Relaxed crystal structures

HfNi4As2 (P42/mnm), relaxed in r2SCAN+rVV10:
{"group": "P4_2/mnm", "cell": {"a": 6.977, "c": 3.708}, "sites": [["Hf", "2a", 0, 0, 0], ["Ni", "8i", 0.156, 0.5903, 0], ["As", "4f", 0.2835, 0.2835, 0]]}

YNi4As2 (P42/mnm), relaxed in r2SCAN+rVV10:
{"group": "P4_2/mnm", "cell": {"a": 7.19, "c": 3.719}, "sites": [["Y", "2a", 0, 0, 0], ["Ni", "8i", 0.1537, 0.5873, 0], ["As", "4f", 0.2814, 0.2814, 0]]}

CaNi4As2 (P42/mnm), relaxed in r2SCAN+rVV10:
{"group": "P4_2/mnm", "cell": {"a": 7.259, "c": 3.664}, "sites": [["Ca", "2a", 0, 0, 0], ["Ni", "8i", 0.1564, 0.583, 0], ["As", "4f", 0.2785, 0.2785, 0]]}

Cs2Ni3As3 (P-6m2), relaxed in r2SCAN+rVV10:
{"group": "P-6m2", "cell": {"a": 10.369, "c": 4.149}, "sites": [["Cs", "3k", 0.5382, 0.4618, 0.5], ["Cs", "1c", "1/3", "2/3", 0], ["Ni", "3k", 0.9145, 0.0855, 0.5], ["Ni", "3j", 0.0959, 0.9041, 0], ["As", "3j", 0.8514, 0.1486, 0], ["As", "3k", 0.1528, 0.8472, 0.5]]}

CsNi3As3 (P63/m), relaxed in r2SCAN+rVV10:
{"group": "P6_3/m", "cell": {"a": 9.434, "c": 4.016}, "sites": [["Cs", "2d", "2/3", "1/3", 0.25], ["Ni", "6h", 0.1774, 0.0252, 0.25], ["As", "6h", 0.2621, 0.31, 0.25]]}

Cs4Ni6Sb3As3 (P-6m2), relaxed in r2SCAN+rVV10:
{"group": "P-6m2", "cell": {"a": 10.763, "c": 4.239}, "sites": [["Cs", "3k", 0.5283, 0.4717, 0.5], ["Cs", "1c", "1/3", "2/3", 0], ["Ni", "3k", 0.9194, 0.0806, 0.5], ["Ni", "3j", 0.0907, 0.9093, 0], ["Sb", "3j", 0.8448, 0.1552, 0], ["As", "3k", 0.1454, 0.8546, 0.5]]}

K2Ni3As3 (P-6m2), relaxed in r2SCAN+rVV10:
{"group": "P-6m2", "cell": {"a": 9.728, "c": 4.137}, "sites": [["K", "3k", 0.5396, 0.4604, 0.5], ["K", "1c", "1/3", "2/3", 0], ["Ni", "3k", 0.9077, 0.0923, 0.5], ["Ni", "3j", 0.0998, 0.9002, 0], ["As", "3j", 0.8405, 0.1595, 0], ["As", "3k", 0.1624, 0.8376, 0.5]]}

Na2Ni3As3 (P-6m2), relaxed in r2SCAN+rVV10:
{"group": "P-6m2", "cell": {"a": 9.008, "c": 4.101}, "sites": [["Na", "3k", 0.54, 0.46, 0.5], ["Na", "1c", "1/3", "2/3", 0], ["Ni", "3k", 0.8984, 0.1016, 0.5], ["Ni", "3j", 0.1019, 0.8981, 0], ["As", "3j", 0.8253, 0.1747, 0], ["As", "3k", 0.1748, 0.8252, 0.5]]}

HfNiAs (Pnma), relaxed in PBE:
{"group": "Pnma", "cell": {"a": 6.451, "b": 3.869, "c": 7.341}, "sites": [["Hf", "4c", 0.0154, 0.25, 0.6854], ["Ni", "4c", 0.1641, 0.25, 0.0736], ["As", "4c", 0.2811, 0.25, 0.3913]]}

ScNi4As2 (P42/mnm), relaxed in PBE:
{"group": "P4_2/mnm", "cell": {"a": 7.103, "c": 3.756}, "sites": [["Sc", "2a", 0, 0, 0], ["Ni", "8i", 0.155, 0.5898, 0], ["As", "4f", 0.2829, 0.2829, 0]]}

NaNi2As2 (R-3), relaxed in r2SCAN+rVV10:
{"group": "R-3", "cell": {"a": 15.937, "c": 4.078}, "sites": [["Na", "9d", 0.5, 0, 0.5], ["Ni", "18f", 0.1084, 0.0205, 0.243], ["As", "18f", 0.1521, 0.1842, 0.2639]]}

CsKNi3As3 (Amm2), relaxed in r2SCAN+rVV10:
{"group": "Amm2", "cell": {"a": 4.151, "b": 10.351, "c": 16.852}, "sites": [["Cs", "2a", 0, 0, 0.342], ["Cs", "2b", 0.5, 0, 0.5485], ["K", "4e", 0.5, 0.3028, 0.235], ["Ni", "2b", 0.5, 0, 0.9093], ["Ni", "4e", 0.5, 0.1298, 0.0507], ["Ni", "2a", 0, 0, 0.1026], ["Ni", "4d", 0, 0.137, 0.9543], ["As", "2b", 0.5, 0, 0.1661], ["As", "4e", 0.5, 0.2279, 0.9247], ["As", "2a", 0, 0, 0.8421], ["As", "4d", 0, 0.2239, 0.0841]]}
